Relaxed point defects in CuGaS2 (I-42d)

Each is one defect in a periodic cell, named by the atoms that it adds and removes. Nearby atoms may have rearranged, and its site needn't be the most stable one. Unless it was free, the lattice is the bulk crystal's, which may come from another functional.

One S vacancy (Cu16Ga16S31), relaxed in r2SCAN:
63
Lattice="-10.6389 0 0 0 -10.6389 0 15.9584 15.9584 10.5114" pbc="T T T"
Ga -2.694 -7.967 0.015
Cu -5.353 -5.338 0.001
Ga -7.963 -2.653 0.02
Ga -8.029 -8.335 0.346
S -6.665 -6.675 1.317
S -1.35 -6.603 1.289
S -4.021 -3.99 1.314
S 1.334 -3.99 1.314
S -1.35 -1.376 1.339
S -6.665 -1.304 1.311
S -4.007 1.33 1.314
Ga 2.61 0.356 2.281
Ga -2.667 -5.277 2.644
Ga 2.676 -5.327 2.608
Cu -5.353 -2.641 2.627
Ga -2.694 -0.012 2.613
Cu -5.303 2.696 2.647
Cu 0.072 -2.628 2.671
Cu -0.324 2.936 2.92
S 1.406 -1.157 3.787
S -1.306 -3.957 3.944
S 3.97 -3.984 3.943
S -4.001 -1.337 3.942
S 3.994 1.356 3.915
S -1.354 1.286 3.951
S -3.966 4.011 3.964
S 1.34 3.992 3.958
Cu 2.623 -2.561 5.173
Ga 0.048 -0.029 5.228
Ga 5.288 0.007 5.227
Cu 2.677 2.643 5.257
Cu 7.974 2.64 5.278
Ga 0.006 5.343 5.274
Ga 5.315 5.337 5.257
Cu 7.981 7.989 5.264
S 1.341 6.704 6.546
S 1.334 1.325 6.565
S 6.66 1.276 6.594
S 3.997 3.988 6.568
S 9.317 3.991 6.571
S 6.653 6.654 6.574
S 4.004 9.304 6.573
S 9.324 9.314 6.566
Ga 5.325 2.636 7.865
Ga 10.635 2.642 7.882
Cu 2.655 5.339 7.861
Cu 7.997 5.336 7.882
Ga 5.368 8.008 7.911
Ga 10.607 7.972 7.912
Cu 2.661 10.629 7.876
Cu 7.943 10.54 7.966
S 6.66 3.987 9.182
S 11.992 3.969 9.175
S 9.313 6.623 9.225
S 3.966 6.693 9.188
S 11.957 9.316 9.198
S 4.013 11.937 9.196
S 9.289 11.963 9.196
S 6.725 9.136 9.352
Cu 4.995 5.043 10.219
Cu 5.391 10.607 10.468
Ga 13.291 13.256 10.495
Cu 10.655 15.922 10.493
